Relaxed surfaces of CuBe2GaS4 (I-42m)

Miller indices refer to the conventional cell with roughly a = 5.1 Å, c = 10.3 Å. A slab's termination, or an adsorbate's site, needn't be the most stable one. Unless it was free, the lattice is the bulk crystal's, which may come from another functional.

A (110) slab (6 Be, 3 Cu, 3 Ga and 12 S atoms), relaxed in r2SCAN with the first 8 atoms held:
24
Lattice="6.2375 0 0 -2.1062 5.8712 0 0 0 23.1175" pbc="T T F"
Ga 0 0 10.66
S -0.102 2.271 10.66
Cu 2.066 2.936 10.66
S 1.959 5.201 10.66
Be 3.119 0 12.454
S 3.203 2.135 12.451
Be -1.053 2.936 12.454
S -0.969 5.071 12.458
S -0.182 2.303 7.026
S 1.902 5.264 7.026
Cu 5.997 0.169 7.519
Ga 1.754 3.155 7.542
Be -1.039 2.921 8.827
Be 1.031 5.863 8.827
S 3.221 2.123 8.853
S -0.944 5.053 8.873
S -0.101 2.207 14.216
S 2.02 5.221 14.216
Ga 2.051 2.946 14.282
Cu -1.966 5.772 14.443
Be 2.809 0.119 15.613
Be 4.967 3.187 15.613
S 3.172 2.157 16.094
S -0.906 5.027 16.319

A (102) slab (12 Be, 6 Cu, 6 Ga and 24 S atoms), relaxed in r2SCAN:
48
Lattice="5.0763 0 0 0 14.3932 0 0 0 23.3023" pbc="T T F"
S 3.963 1.675 6.789
S 3.911 8.838 7.024
S 3.686 12.75 7.098
S 3.727 5.464 7.196
Cu 4.74 10.851 7.518
Ga 4.727 3.525 7.642
Be 4.786 14.338 7.555
Be 4.814 7.171 7.685
Cu 2.754 1.849 8.738
Be 2.625 12.611 8.841
S 1.347 14.387 8.846
S 1.354 7.142 8.912
Ga 2.642 9.087 8.863
Be 2.549 5.427 8.964
S 1.316 10.921 9.012
S 1.346 3.66 9.092
Ga 0.08 0.01 10.74
S 3.869 5.334 10.67
S 3.856 12.554 10.664
S 3.869 1.911 10.774
Be 0.065 3.619 10.827
Cu 0.043 7.246 10.763
S 3.846 9.116 10.825
Be 0.059 10.824 10.751
Be 2.603 1.858 12.475
S 1.33 3.566 12.528
S 1.308 10.754 12.478
Cu 2.581 12.624 12.539
S 1.331 0.143 12.633
Ga 2.619 5.466 12.562
S 1.318 7.316 12.638
Be 2.597 9.046 12.551
S 3.884 1.816 14.21
Be 0.01 0.05 14.338
S 3.854 8.948 14.29
Ga 0.104 10.783 14.44
S 3.893 12.728 14.391
S 3.885 5.483 14.456
Be 0.087 7.259 14.461
Cu 0.215 3.627 14.565
Be 2.276 12.698 15.617
Ga 2.189 1.951 15.66
Be 2.247 5.531 15.748
Cu 2.202 9.018 15.784
S 1.189 0.012 16.107
S 1.148 7.119 16.204
S 1.373 11.031 16.278
S 1.425 3.801 16.513

A (101) slab (12 Be, 6 Cu, 6 Ga and 24 S atoms), relaxed in r2SCAN with the first 18 atoms held:
48
Lattice="6.2375 0 0 -2.1062 9.2741 0 0 0 27.7745" pbc="T T F"
Cu 4.172 0.92 11.615
Cu 0 5.557 11.615
S 3.034 2.813 12.129
S -1.137 7.45 12.129
Be 1.053 2.309 12.751
Be 3.119 6.947 12.751
S 0.107 4.123 13.368
S 2.172 8.76 13.368
Ga 4.172 3.699 13.887
Ga 0 8.336 13.887
S 0.969 0.961 14.406
S 3.034 5.598 14.406
Be 5.225 0.451 15.023
Be 1.053 5.088 15.023
S 4.274 2.261 15.645
S 0.102 6.898 15.645
Cu 2.106 1.84 16.16
Cu 4.172 6.477 16.16
S 5.007 2.033 7.509
S 0.926 6.373 7.55
Cu 5.931 0.157 7.699
Be -0.698 6.133 8.621
Be 3.376 1.633 8.694
S 2.208 3.29 8.768
S 4.263 7.749 8.879
Ga 2.006 7.27 9.23
Ga 0.068 2.762 9.257
S 5.093 4.611 9.9
S 0.933 9.255 9.857
Be 3.071 4.179 10.483
Be -1.058 8.836 10.52
S 0.106 1.361 11.086
S 2.17 5.988 11.12
S 0.958 3.736 16.648
S 3.067 8.396 16.696
Be 1.093 7.876 17.239
Be 5.254 3.21 17.306
S 2.208 0.355 17.889
S 4.194 5.011 17.906
Ga 0.007 0.067 18.517
Ga 2.024 4.438 18.54
S 0.89 6.459 18.885
S 5.178 1.985 19.02
Be 3.152 1.73 19.103
Be -1.146 6.348 19.136
Cu 2.407 7.292 20.079
S 2.119 3.024 20.191
S 4.415 7.876 20.291
